Relaxed surfaces of IrAl15Ti8O40 (P1)

Miller indices refer to the conventional cell with roughly a = 7.2 Å, b = 10.2 Å, c = 9.7 Å, alpha = 90.0°, beta = 90.0°, gamma = 111.9°. A slab's termination, or an adsorbate's site, needn't be the most stable one. Unless it was free, the lattice is the bulk crystal's, which may come from another functional.

A (1-10) slab (30 Al, 2 Ir, 80 O and 16 Ti atoms), relaxed in r2SCAN with the first 56 atoms held:
128
Lattice="9.6507 0 0 -0.0431 10.0456 0 0 0 27.0294" pbc="T T F"
O 7.184 1.681 11.037
O 7.167 6.668 11.057
Ti 2.406 2.091 11.189
Ti 2.398 7.105 11.215
Al 9.105 2.546 11.295
Al 5.351 2.481 11.361
Al 5.344 7.505 11.356
Al 9.11 7.503 11.441
O 1.123 3.328 11.647
O 3.678 3.316 11.684
O 1.119 8.336 11.694
O 3.673 8.341 11.684
O 5.928 4.105 11.991
O 8.503 4.125 11.973
O 5.928 9.141 11.952
O 8.495 9.128 11.987
Al 0.526 9.971 12.248
Al 0.532 4.924 12.321
Al 4.252 4.941 12.314
Al 4.253 9.962 12.299
Ti 7.252 0.312 12.437
Ti 7.196 5.328 12.463
O 2.372 0.746 12.623
O 2.403 5.771 12.649
O 9.062 1.444 12.727
O 5.436 1.417 12.89
O 5.418 6.449 12.894
O 8.984 6.439 12.912
O 0.583 9.593 14.117
O 0.612 4.682 14.153
O 4.159 4.688 14.157
O 4.12 9.709 14.155
O 7.113 0.27 14.393
O 7.185 5.39 14.415
Ti 2.407 0.757 14.579
Ti 2.394 5.811 14.595
Ir 9.044 1.095 14.708
Al 5.339 1.166 14.739
Al 5.332 6.196 14.737
Al 9.069 6.195 14.74
O 1.128 2.015 15.042
O 3.655 1.995 15.062
O 1.094 7.004 15.095
O 3.662 7.041 15.058
O 5.905 2.789 15.367
O 8.445 2.861 15.385
O 5.919 7.803 15.399
O 8.485 7.802 15.386
Al 0.499 3.642 15.672
Al 4.24 3.627 15.688
Al 0.517 8.608 15.743
Al 4.25 8.651 15.7
Ti 7.157 4.047 15.85
Ti 7.206 9.023 15.862
O 2.403 4.461 15.998
O 2.337 9.475 16.016
O 0.668 2.544 7.379
O 4.129 2.51 7.411
O 0.795 7.387 7.431
O 4.11 7.527 7.414
O 7.187 3.179 7.765
Ti 2.409 3.371 7.826
O 7.036 8.115 7.762
Ti 2.441 8.333 7.847
Ir 9.078 8.87 7.962
O 1.146 9.809 8.039
Al 5.341 3.817 8.112
Al 9.095 3.821 8.096
O 3.677 4.748 8.178
Al 5.316 8.842 8.162
O 1.146 4.69 8.327
O 3.651 9.74 8.272
O 8.532 5.499 8.412
O 5.926 0.49 8.509
O 8.506 0.612 8.458
O 5.913 5.485 8.531
Al 0.561 1.325 8.838
Al 4.258 1.297 8.88
Al 0.537 6.262 8.907
Al 4.254 6.299 8.91
Ti 7.185 1.773 9.007
Ti 7.216 6.731 8.977
O 2.408 2.123 9.234
O 2.431 7.136 9.302
O 9.012 2.78 9.531
O 9.008 7.684 9.53
O 5.392 2.764 9.557
O 5.375 7.753 9.572
O 0.686 0.959 10.668
O 4.148 0.983 10.758
O 0.612 6.015 10.784
O 4.134 5.975 10.769
O 5.449 0.096 16.302
O 5.42 5.131 16.302
O 8.964 5.134 16.293
O 9.035 0.025 16.443
O 0.589 3.335 17.468
O 4.173 3.344 17.49
O 0.61 8.332 17.54
O 4.145 8.364 17.5
O 7.19 3.981 17.799
O 7.149 8.974 17.812
Ti 2.375 4.37 18.045
Ti 2.363 9.378 18.082
Al 5.334 4.791 18.178
Al 9.052 4.798 18.156
Al 5.327 9.811 18.175
Al 9.067 9.81 18.275
O 1.113 0.576 18.625
O 3.706 0.58 18.582
O 1.069 5.594 18.575
O 3.669 5.603 18.571
O 5.956 1.357 18.795
O 5.91 6.369 18.833
O 8.463 6.37 18.821
O 8.504 1.346 18.881
Al 0.517 2.28 18.919
Al 4.272 2.269 18.911
Al 4.232 7.295 18.935
Al 0.483 7.269 18.951
Ti 7.21 2.728 19.199
Ti 7.17 7.733 19.21
O 2.375 2.946 19.26
O 2.387 7.957 19.31
O 5.471 3.56 19.634
O 8.937 3.582 19.607
O 5.448 8.585 19.645
O 8.914 8.571 19.664

A (1-10) slab (30 Al, 2 Ir, 80 O and 16 Ti atoms), relaxed in r2SCAN with the first 57 atoms held:
128
Lattice="9.6507 0 0 -0.0431 10.0456 0 0 0 27.1676" pbc="T T F"
O 7.113 0.27 11.035
O 7.185 5.39 11.057
Ti 2.407 0.757 11.221
Ti 2.394 5.811 11.237
Ir 9.044 1.095 11.35
Al 5.339 1.166 11.381
Al 5.332 6.196 11.379
Al 9.069 6.195 11.382
O 1.128 2.015 11.684
O 3.655 1.995 11.704
O 1.094 7.004 11.737
O 3.662 7.041 11.7
O 5.905 2.789 12.009
O 8.445 2.861 12.027
O 5.919 7.803 12.041
O 8.485 7.802 12.028
Al 0.499 3.642 12.314
Al 4.24 3.627 12.33
Al 4.25 8.651 12.342
Al 0.517 8.608 12.385
Ti 7.157 4.047 12.492
Ti 7.206 9.023 12.504
O 2.403 4.461 12.64
O 2.337 9.475 12.658
O 5.439 0.101 12.918
O 5.402 5.135 12.916
O 8.968 5.144 12.9
O 9.05 0.015 13.05
O 0.652 3.368 14.117
O 4.138 3.375 14.182
O 0.637 8.369 14.227
O 4.122 8.397 14.185
O 7.16 4.079 14.446
O 7.144 9.065 14.466
Ti 2.382 4.489 14.598
Ti 2.374 9.503 14.624
Al 9.082 4.943 14.704
Al 5.328 4.879 14.771
Al 5.32 9.902 14.765
Al 9.087 9.9 14.851
O 1.139 0.688 15.103
O 3.693 0.692 15.093
O 1.1 5.726 15.057
O 3.655 5.714 15.093
O 5.948 1.493 15.362
O 8.515 1.48 15.397
O 5.904 6.502 15.4
O 8.48 6.522 15.382
Al 0.546 2.323 15.657
Al 4.273 2.314 15.709
Al 0.509 7.322 15.731
Al 4.229 7.338 15.724
Ti 7.229 2.709 15.846
Ti 7.173 7.726 15.872
O 2.348 3.143 16.032
O 9.039 3.842 16.136
O 2.38 8.169 16.058
O 0.72 1.265 7.324
O 4.124 1.227 7.443
O 0.663 6.251 7.447
O 4.112 6.258 7.439
O 7.191 1.874 7.771
Ti 2.411 2.084 7.845
O 7.207 6.884 7.812
Ti 2.387 7.097 7.867
Al 9.133 2.582 8.033
Al 9.088 7.548 8.145
Al 5.352 2.529 8.151
O 1.134 3.478 8.193
O 3.682 3.453 8.236
Al 5.33 7.553 8.155
O 1.104 8.484 8.173
O 3.651 8.465 8.277
O 5.92 4.222 8.517
O 8.522 4.235 8.466
O 8.505 9.243 8.464
O 5.902 9.253 8.467
Al 0.573 0.018 8.807
Al 4.279 0.008 8.891
Al 0.537 5.031 8.897
Al 4.25 5.03 8.901
Ti 7.253 0.436 8.989
Ti 7.215 5.454 9.026
O 2.36 0.831 9.266
O 2.383 5.863 9.291
O 9.102 1.479 9.399
O 5.422 1.454 9.577
O 5.404 6.485 9.581
O 9.014 6.482 9.583
O 0.585 9.598 10.723
O 0.618 4.688 10.767
O 4.146 4.698 10.769
O 4.11 9.72 10.773
O 5.425 3.814 16.319
O 5.41 8.847 16.333
O 8.954 8.832 16.34
O 0.592 1.912 17.468
O 4.166 2.039 17.512
O 0.563 7.052 17.524
O 4.152 7.067 17.524
O 7.107 2.594 17.769
O 7.166 7.703 17.821
Ti 2.382 3.053 18.061
Ti 2.365 8.094 18.083
Ir 9.001 3.387 18.201
Al 5.331 3.498 18.191
Al 5.328 8.529 18.206
Al 9.029 8.522 18.196
O 1.076 4.312 18.609
O 3.656 4.301 18.584
O 1.051 9.298 18.643
O 3.657 9.341 18.585
O 8.491 0.085 18.781
O 5.911 5.088 18.822
O 5.948 0.049 18.917
Al 4.236 5.995 18.942
Al 0.55 0.941 18.989
Al 4.296 0.98 18.955
O 8.443 5.124 18.976
Al 0.478 6.029 18.981
Ti 7.251 1.431 19.243
O 2.38 1.641 19.289
Ti 7.156 6.475 19.268
O 2.352 6.653 19.301
O 5.483 2.29 19.65
O 5.424 7.295 19.671
O 8.9 7.339 19.657
O 9.032 2.173 19.895

A (1-20) slab (45 Al, 3 Ir, 120 O and 24 Ti atoms), relaxed in r2SCAN with the first 76 atoms held:
192
Lattice="9.6507 0 0 -0.0664 14.1642 0 0 0 28.8046" pbc="T T F"
Al 5.332 8.448 11.646
Al 9.069 8.449 11.648
O 1.094 9.328 11.574
O 7.185 7.586 11.747
Ti 2.394 8.041 11.704
O 0.612 6.839 11.856
O 4.159 6.846 11.856
O 9.062 3.313 12.149
O 5.436 3.367 12.305
Ti 7.252 2.179 12.436
O 2.372 2.65 12.392
Al 0.569 1.75 12.454
Al 4.296 1.767 12.504
O 5.971 0.879 12.591
O 8.538 0.885 12.628
O 1.162 0.049 12.749
O 3.716 0.048 12.738
Al 5.32 13.321 12.849
Ti 2.374 12.903 12.916
Al 9.087 13.361 12.925
O 7.144 12.443 12.986
O 0.637 11.717 13.108
O 4.122 11.721 13.058
O 5.402 8.25 13.502
O 8.968 8.25 13.483
Ti 7.157 7.091 13.649
O 2.403 7.526 13.581
Al 4.24 6.645 13.708
Al 0.499 6.651 13.686
O 5.905 5.756 13.827
O 8.445 5.827 13.807
O 1.128 4.92 13.91
O 3.655 4.913 13.937
Ti 2.407 3.594 14.105
Al 5.339 4.03 14.051
Ir 9.044 3.952 14.057
O 7.113 3.077 14.175
O 0.626 2.311 14.277
O 4.163 2.431 14.254
O 5.395 13.129 14.705
O 8.961 13.129 14.725
O 2.38 12.416 14.813
Al 0.509 11.516 14.93
Al 4.229 11.527 14.916
Ti 7.173 11.939 14.861
O 5.904 10.638 15.031
O 8.48 10.647 15.006
O 1.1 9.792 15.1
O 3.655 9.799 15.138
Al 9.082 8.936 15.165
Ti 2.382 8.486 15.289
Al 5.328 8.911 15.254
O 0.652 7.271 15.402
O 7.16 8.053 15.351
O 4.138 7.309 15.456
O 5.439 3.829 15.909
O 2.381 3.114 16.002
Al 4.293 2.239 16.118
Ti 7.249 2.643 16.082
O 9.05 3.816 16.066
O 8.528 1.344 16.247
Al 0.56 2.223 16.176
O 3.705 0.519 16.323
O 5.962 1.351 16.258
O 1.137 0.503 16.373
Al 5.309 13.787 16.445
Al 9.046 13.788 16.448
O 7.162 12.925 16.546
Ti 2.371 13.381 16.504
O 0.589 12.179 16.655
O 4.136 12.186 16.655
O 9.039 8.653 16.949
O 5.413 8.706 17.105
Ti 7.229 7.519 17.235
O 2.348 7.989 17.191
Al 0.546 7.089 17.253
O 9.013 11.907 7.161
O 5.878 9.623 7.548
O 5.493 12.004 7.521
O 1.035 8.812 7.58
Ti 7.258 11.06 7.694
O 2.372 11.315 7.659
Al 0.557 10.527 7.769
Al 4.266 10.589 7.841
O 3.631 8.901 7.905
O 8.454 9.636 7.867
O 0.679 6.537 8.247
O 4.096 6.544 8.182
O 7.212 7.226 8.202
Ti 2.395 7.479 8.159
Al 5.357 8.01 8.168
Al 9.059 7.969 8.181
O 5.46 2.709 8.68
O 8.944 2.736 8.684
O 8.483 0.416 8.782
O 2.415 1.996 8.839
Ti 7.183 1.808 8.873
O 1.049 13.7 8.915
O 5.953 0.358 8.998
Al 0.522 1.292 8.991
O 3.64 13.698 9.013
Al 4.265 1.276 9.061
Ir 8.977 12.691 9.105
Ti 2.363 12.373 9.198
Al 5.322 12.818 9.223
O 7.11 11.804 9.427
O 0.57 11.078 9.499
O 4.156 11.245 9.512
O 5.402 7.798 9.936
Ti 7.21 6.608 9.984
O 2.399 7.09 10.008
O 9.017 7.79 9.957
O 5.919 5.29 10.144
O 8.509 5.293 10.141
Al 0.52 6.164 10.096
Al 4.258 6.167 10.086
O 1.117 4.426 10.213
O 3.681 4.431 10.25
Al 9.111 3.58 10.324
Ti 2.398 3.088 10.395
Al 5.343 3.563 10.414
O 0.65 1.903 10.645
O 7.178 2.684 10.554
O 4.175 1.962 10.703
O 5.411 12.66 11.108
O 2.328 11.96 11.175
O 9.008 12.66 11.19
Al 4.237 11.075 11.341
Ti 7.203 11.446 11.339
Al 0.527 11.066 11.379
O 3.658 9.346 11.525
O 5.912 10.172 11.479
O 8.492 10.174 11.486
Al 4.264 7.11 17.278
O 5.949 6.22 17.39
O 8.51 6.221 17.417
O 1.132 5.384 17.537
O 3.694 5.386 17.505
Al 5.372 4.488 17.631
Ti 2.419 4.086 17.683
Al 9.117 4.529 17.703
O 7.183 3.601 17.812
O 0.702 2.87 17.93
O 4.161 2.894 17.872
O 8.963 13.606 18.25
O 5.362 13.608 18.255
O 2.355 12.878 18.377
Al 0.463 12.017 18.539
Al 4.225 12 18.542
Ti 7.149 12.491 18.537
O 5.88 11.132 18.69
O 8.435 11.202 18.745
O 1.088 10.284 18.812
O 3.636 10.273 18.799
Ir 9.011 9.289 18.945
Al 5.306 9.399 18.862
O 0.575 7.627 19.043
O 4.16 7.768 18.996
O 7.115 8.39 18.952
Ti 2.381 8.938 18.972
O 5.408 4.338 19.478
O 9.033 4.311 19.483
O 2.447 3.693 19.608
Al 0.552 2.724 19.786
Al 4.245 2.763 19.773
Ti 7.218 3.167 19.769
Al 5.35 0.137 19.896
Al 9.097 0.121 19.899
O 3.668 1.056 20.009
O 5.906 1.871 19.982
O 8.527 1.857 19.953
Ti 2.342 13.773 20.048
O 1.121 1.032 20.055
O 7.16 13.596 20.078
O 0.626 12.847 20.239
O 4.065 12.86 20.252
O 5.486 9.041 20.717
Al 4.261 7.603 20.781
Ti 7.252 8.092 20.808
O 2.373 8.34 20.754
Al 0.568 7.566 20.856
O 8.462 6.671 21.008
O 9.013 9.049 21.041
Al 5.368 5.021 21.13
Al 9.077 4.982 21.138
O 3.649 5.957 21.18
O 7.224 4.247 21.31
Ti 2.416 4.524 21.286
O 5.894 6.739 21.308
O 0.7 3.576 21.462
O 4.116 3.609 21.528
O 1.045 5.953 21.484

A (110) slab (45 Al, 3 Ir, 120 O and 24 Ti atoms), relaxed in r2SCAN with the first 64 atoms held:
192
Lattice="9.6507 0 0 0.0036 14.5173 0 0 0 27.92" pbc="T T F"
O 5.928 0 12.035
O 5.951 3.624 12.041
O 5.966 7.226 12.038
O 8.532 7.238 12.033
O 5.975 10.923 12.039
O 8.542 10.886 12.039
O 8.469 0.01 12.108
O 8.527 3.648 12.053
Al 0.523 0.025 12.94
Al 4.263 0.004 12.932
Al 0.555 3.612 12.924
Al 4.275 3.624 12.937
Al 0.564 7.196 12.914
Al 4.297 7.252 12.937
Al 0.572 10.948 12.92
Al 4.3 10.897 12.93
O 0.63 9.068 13.243
Ti 7.253 7.236 13.343
Ti 7.256 10.911 13.348
O 0.679 12.761 13.337
Ti 7.18 0.005 13.382
O 0.635 1.816 13.361
O 4.182 1.816 13.368
Ti 7.219 3.626 13.352
O 0.683 5.393 13.356
O 4.169 5.442 13.367
O 4.166 9.076 13.365
O 4.165 12.703 13.367
O 2.426 0.017 13.822
O 2.426 3.613 13.832
O 2.384 7.255 13.82
O 2.375 10.895 13.82
O 7.117 9.072 14.017
O 7.208 1.829 14.115
O 7.191 5.422 14.092
O 7.187 12.712 14.119
O 5.426 0.003 14.55
O 9.053 7.101 14.508
O 5.443 7.256 14.541
Ti 2.41 9.075 14.538
O 5.44 10.889 14.543
O 9.066 11.051 14.509
O 8.991 0.022 14.553
Ti 2.417 1.813 14.573
O 5.441 3.629 14.552
O 9.007 3.609 14.55
Ti 2.421 5.432 14.557
Ti 2.409 12.718 14.556
Ir 9.048 9.077 14.9
Al 5.356 1.819 14.983
Al 9.093 1.817 14.984
Al 5.367 5.445 14.981
Al 9.133 5.365 15.01
Al 5.343 9.074 14.977
Al 5.354 12.699 14.982
Al 9.108 12.784 15.018
O 1.117 1.778 15.866
O 3.686 1.826 15.887
O 1.142 5.431 15.878
O 3.696 5.442 15.878
O 1.132 9.099 15.878
O 3.658 9.073 15.867
O 1.127 12.738 15.875
O 3.682 12.7 15.877
O 5.804 1.837 7.338
O 8.686 1.869 7.313
O 5.759 5.445 7.35
O 8.624 5.462 7.316
O 8.655 9.048 7.334
O 5.817 12.676 7.336
O 8.699 12.657 7.319
O 5.778 9.075 7.355
Ti 7.253 1.847 8.345
Al 0.408 5.46 8.342
Ti 7.264 12.67 8.348
Al 4.405 1.816 8.429
Al 0.476 1.904 8.354
Ti 7.198 5.453 8.363
Al 0.439 9.044 8.369
Ti 7.22 9.061 8.367
Al 0.478 12.632 8.374
Al 4.417 12.7 8.423
O 0.681 0.01 8.51
O 0.834 3.704 8.469
Al 4.375 5.444 8.464
Al 4.388 9.076 8.461
O 0.791 10.823 8.527
O 0.749 7.245 8.562
O 4.158 10.899 8.649
O 4.146 14.514 8.623
O 4.165 3.616 8.659
O 4.191 7.265 8.673
O 2.406 1.814 9.058
O 2.521 5.462 9.121
O 2.487 9.055 9.106
O 2.394 12.705 9.061
O 7.191 0.001 9.212
O 7.218 3.657 9.314
O 7.241 7.257 9.316
O 7.238 10.857 9.31
Ti 2.427 0.004 9.857
O 5.452 1.805 9.93
O 9.108 2.004 9.864
Ti 2.42 3.649 9.873
O 5.448 5.442 9.947
O 9.058 5.457 9.879
Ti 2.444 7.252 9.897
O 9.079 9.042 9.901
Ti 2.429 10.873 9.874
O 9.101 12.539 9.879
O 5.461 12.708 9.923
O 5.455 9.079 9.952
Ir 9.072 0.013 10.212
Al 5.452 3.624 10.299
Al 8.973 3.715 10.342
Al 9.017 7.25 10.299
Al 5.464 7.258 10.301
Al 9.011 10.806 10.324
Al 5.475 10.894 10.304
Al 5.477 14.516 10.297
O 1.113 3.676 11.146
O 1.164 0.035 11.205
O 3.705 3.612 11.181
O 1.114 7.214 11.151
O 3.713 7.271 11.2
O 1.134 10.864 11.153
O 3.723 10.898 11.177
O 3.701 14.514 11.156
O 5.944 1.808 16.721
O 8.528 5.392 16.73
O 5.944 5.496 16.733
O 5.902 9.07 16.742
O 5.921 12.629 16.716
O 8.581 1.796 16.816
O 8.46 9.098 16.805
O 8.54 12.761 16.769
Al 0.728 1.77 17.574
Al 4.221 1.808 17.611
Al 0.603 5.484 17.64
Al 4.17 5.464 17.613
Al 0.589 9.113 17.635
Al 4.149 9.074 17.601
Al 0.63 12.731 17.614
Al 4.166 12.672 17.615
O 0.577 3.58 18.037
O 4.161 3.648 17.957
Ti 7.225 5.449 18.02
O 0.575 7.306 17.959
O 4.155 7.275 17.981
O 0.544 10.929 17.995
O 4.15 10.863 17.979
Ti 7.183 12.698 18.011
O 4.148 14.493 17.954
O 0.589 0.031 18.092
Ti 7.231 1.771 18.051
Ti 7.173 9.082 18.075
O 2.411 1.807 18.564
O 2.355 5.454 18.589
O 2.348 9.093 18.6
O 2.374 12.699 18.605
O 6.965 14.456 18.648
O 7.027 3.636 18.767
O 7.215 7.247 18.881
O 7.203 10.895 18.885
O 5.411 1.813 19.226
O 9.043 5.497 19.2
O 5.413 12.656 19.243
O 5.443 5.464 19.25
O 5.46 9.069 19.285
O 8.929 9.098 19.288
Al 5.217 3.633 19.447
O 8.877 12.742 19.367
Al 5.257 14.495 19.412
Ti 2.427 3.623 19.496
Ti 2.372 7.276 19.528
Al 5.212 7.26 19.485
Al 9.187 7.303 19.478
Ti 2.353 10.89 19.549
Al 5.194 10.875 19.491
Al 9.141 10.917 19.503
Ti 2.482 14.51 19.541
Ir 8.963 3.486 19.566
O 8.54 1.518 19.677
Al 9.33 14.443 19.674
O 1.009 3.448 20.539
O 3.832 3.639 20.552
O 0.94 7.291 20.56
O 3.804 7.267 20.561
O 0.91 10.907 20.569
O 3.79 10.866 20.573
O 3.907 14.502 20.559
O 1.11 14.481 20.659

A (101) slab (30 Al, 2 Ir, 80 O and 16 Ti atoms), relaxed in r2SCAN with the first 52 atoms held:
128
Lattice="10.2123 0 0 -2.6702 11.7474 0 0 0 26.8025" pbc="T T F"
Al 7.656 9.072 11.246
Ti 7.227 0.954 11.272
Ti 2.981 6.973 11.476
Al 0.04 10.565 11.46
O 2.428 4.913 11.593
O 1.041 7.058 11.608
O 3.546 8.704 11.7
O -1.734 10.798 11.716
O 6.802 5.628 11.79
Al 0.618 5.1 12.002
Al 6.39 3.799 12.078
O 6.134 9.678 12.224
O 0.199 3.278 12.289
O 3.444 0.193 12.401
O 5.959 1.856 12.469
O 4.58 3.997 12.49
Ti 4.024 1.929 12.62
Al 4.319 10.056 12.65
Ir 6.904 11.524 12.735
Ti -0.236 7.919 12.819
O -0.798 5.878 12.948
O 8.018 8.053 12.947
O 0.389 9.633 13.051
O 7.639 0.092 13.196
O 3.593 6.586 13.153
Al 3.17 4.757 13.44
Al 7.608 6.019 13.385
O 7.22 4.184 13.671
O 2.92 10.651 13.722
O 0.237 1.219 13.779
O 2.777 2.792 13.85
O 1.357 4.956 13.846
Ti 0.82 2.923 13.984
Al 1.139 11.004 14.004
Ti 6.73 8.86 14.179
Al 6.325 0.732 14.264
O 6.19 6.824 14.315
O 4.784 8.996 14.324
O 7.369 10.581 14.427
O 4.554 1.063 14.517
O 0.351 7.539 14.515
Al -0.064 5.711 14.807
Al 4.373 6.977 14.762
O -0.256 11.627 15.046
O 7.182 2.079 15.14
O 3.934 5.157 15.059
O -0.452 3.763 15.208
O 8.339 5.893 15.215
Al 0.629 0.229 15.349
Ti 7.807 3.79 15.361
Al 3.16 1.679 15.559
Ti 3.502 9.813 15.572
O 3.121 5.911 7.474
O 2.052 2.323 7.633
Ti 2.344 4.299 7.645
O 0.47 4.314 7.662
O -0.127 0.662 8.086
Al 0.234 2.415 8.144
O 5.636 7.084 8.366
Al 3.828 7.099 8.639
Ti -0.768 5.267 8.834
O 8.878 2.998 8.86
O -0.246 6.952 8.852
O 7.545 5.086 8.988
O 4.259 9.052 8.959
Al 5.979 8.696 9.112
O 3.037 3.886 9.194
Al 2.512 1.916 9.45
Al 7.211 3.22 9.514
O 7.146 9.976 9.528
O 2.361 7.614 9.582
Ti 0.326 0.002 9.656
O 2.193 0.123 9.717
O 6.663 1.519 9.67
O 0.83 2.259 9.872
Ti 6.258 6.012 10.034
Al 0.627 8.048 9.99
O 5.681 3.984 10.211
Al 3.072 9.605 10.183
O 4.274 6.099 10.278
O 1.303 9.781 10.301
O -0.2 4.757 10.434
O 6.722 7.765 10.464
Al 3.901 4.182 10.727
Al -0.613 2.831 10.763
O 3.538 2.305 10.883
O -0.802 8.649 10.935
O 9.193 0.878 10.964
O 3.885 10.984 11.035
O 7.866 3.091 11.239
O 2.906 7.701 15.562
O 1.552 9.914 15.769
O 4.172 11.532 15.808
O 1.417 2.075 15.884
Al 1.169 7.969 16.036
O 7.214 8.448 15.98
Al 6.859 6.569 16.081
O 6.381 4.707 16.247
O 4.105 2.983 16.414
O 0.775 6.047 16.362
O 9.489 1.033 16.463
Al 7.73 1.13 16.609
O 5.079 6.829 16.59
Ti 4.576 4.76 16.725
Al -0.012 2.731 16.814
O -0.307 8.564 16.875
O -1.622 10.787 16.994
Ti 0.286 10.769 17.085
O 3.703 0.752 17.245
O 4.056 9.259 17.18
O 8.408 3.163 17.292
Al 3.549 7.544 17.311
Al -1.957 9.049 17.286
O 7.697 6.507 17.639
Al 4.894 1.992 17.693
O 3.254 5.694 17.847
O 6.575 1.529 17.901
O 0.814 3.859 17.94
O 1.858 7.79 17.9
Ti 1.339 5.556 17.974
O 5.272 3.541 18.579
Al 0.265 8.355 18.607
O 0.633 10.103 18.687
Ir 7.163 3.383 18.786
O -1.631 8.481 19.013
O 0.089 6.534 19.135
Ti 8.395 6.489 19.173
O 7.706 4.932 19.825
